Relaxed structures: Fm-3m La(100) on P63/mmc Ru(10-10)

5 cells of La(100) on 6 of Ru(10-10), with [001] along [1-210]; the film is strained by +2.7% and −2.6% in the plane and +0.4% along its normal. The learned potential PET-MAD placed the film on the substrate, for up to three pairs of terminations. DFT then relaxed up to 6 Å on each side of the interface, with the rest of the substrate held and the rest of the film rigid, and the same atoms of each slab alone.

The interface (La25Ru60), relaxed in r2SCAN+rVV10:
85
Lattice="-5.3983 0 0 -2.6992 -12.8008 0 0 0 35.84" pbc="T T F"
Ru -5.397 -9.605 6.74
Ru -2.698 -9.605 6.74
Ru -5.397 -5.338 6.74
Ru -2.698 -5.338 6.74
Ru -5.397 -1.071 6.74
Ru -2.698 -1.071 6.74
Ru -6.746 -11.738 7.402
Ru -4.047 -11.738 7.402
Ru -6.746 -7.471 7.402
Ru -4.047 -7.471 7.402
Ru -4.047 -3.204 7.402
Ru -1.348 -3.204 7.402
Ru -6.749 -9.602 8.925
Ru -4.05 -9.602 8.925
Ru -4.05 -5.335 8.925
Ru -1.35 -5.335 8.925
Ru -4.05 -1.068 8.925
Ru -1.35 -1.068 8.925
Ru -5.399 -11.736 9.695
Ru -2.699 -11.736 9.695
Ru -5.399 -7.469 9.695
Ru -2.699 -7.469 9.695
Ru -5.399 -3.202 9.695
Ru -2.699 -3.202 9.695
Ru -5.399 -9.601 11.28
Ru -2.7 -9.601 11.28
Ru -5.399 -5.334 11.28
Ru -2.7 -5.334 11.28
Ru -5.399 -1.067 11.28
Ru -2.7 -1.067 11.28
Ru -4.05 -11.735 12.049
Ru -6.749 -11.735 12.051
Ru -6.748 -7.466 12.054
Ru -4.05 -7.466 12.053
Ru -4.05 -3.202 12.054
Ru -1.349 -3.203 12.053
Ru -6.743 -9.601 13.622
Ru -4.058 -9.6 13.623
Ru -4.059 -5.334 13.628
Ru -1.342 -5.335 13.628
Ru -4.055 -1.068 13.622
Ru -1.342 -1.069 13.623
Ru -2.701 -7.465 14.348
Ru -2.699 -3.204 14.348
Ru -5.401 -11.729 14.351
Ru -2.698 -11.74 14.351
Ru -5.401 -7.46 14.388
Ru -5.398 -3.209 14.388
Ru -5.398 -9.632 15.943
Ru -2.703 -9.596 15.869
Ru -2.701 -5.335 15.885
Ru -2.698 -1.073 15.87
Ru -5.4 -1.037 15.943
Ru -5.399 -5.335 16.003
Ru -6.748 -11.734 16.689
Ru -4.05 -11.736 16.693
Ru -6.768 -7.492 16.696
Ru -4.032 -7.491 16.697
Ru -4.032 -3.177 16.697
Ru -1.369 -3.179 16.697
La -2.706 -10.123 18.581
La -2.709 -5.337 18.604
La -2.72 -0.555 18.581
La -5.409 -7.696 18.884
La -5.414 -2.977 18.884
La -5.409 -10.475 21.68
La -5.421 -0.217 21.697
La -2.711 -7.945 21.801
La -2.719 -2.749 21.796
La -5.412 -5.349 21.881
La -2.719 -10.469 24.35
La -5.419 -7.909 24.35
La -2.719 -5.349 24.35
La -5.419 -2.789 24.35
La -2.719 -0.228 24.35
La -5.422 -10.481 27.072
La -2.723 -7.921 27.072
La -5.422 -5.361 27.072
La -2.723 -2.801 27.072
La -5.422 -0.241 27.072
La -2.731 -10.487 29.422
La -5.43 -7.927 29.422
La -2.731 -5.367 29.422
La -5.43 -2.807 29.422
La -2.731 -0.247 29.422

The strained slab of Fm-3m La(100) alone (La25), relaxed in r2SCAN+rVV10:
25
Lattice="-5.3983 0 0 -2.6992 -12.8008 0 0 0 24" pbc="T T F"
La -2.73 -10.458 7.081
La -5.43 -7.899 7.081
La -2.73 -5.338 7.084
La -5.43 -2.78 7.081
La -2.73 -0.218 7.083
La -5.427 -10.458 9.471
La -2.728 -7.898 9.473
La -5.427 -5.337 9.474
La -2.729 -2.778 9.472
La -5.427 -0.217 9.473
La -2.727 -10.46 12.029
La -5.426 -7.9 12.029
La -2.727 -5.339 12.029
La -5.426 -2.779 12.029
La -2.727 -0.219 12.029
La -5.43 -10.472 14.752
La -2.731 -7.912 14.752
La -5.43 -5.352 14.752
La -2.731 -2.791 14.752
La -5.43 -0.231 14.752
La -2.739 -10.478 17.101
La -5.438 -7.918 17.101
La -2.739 -5.358 17.101
La -5.438 -2.797 17.101
La -2.739 -0.237 17.101
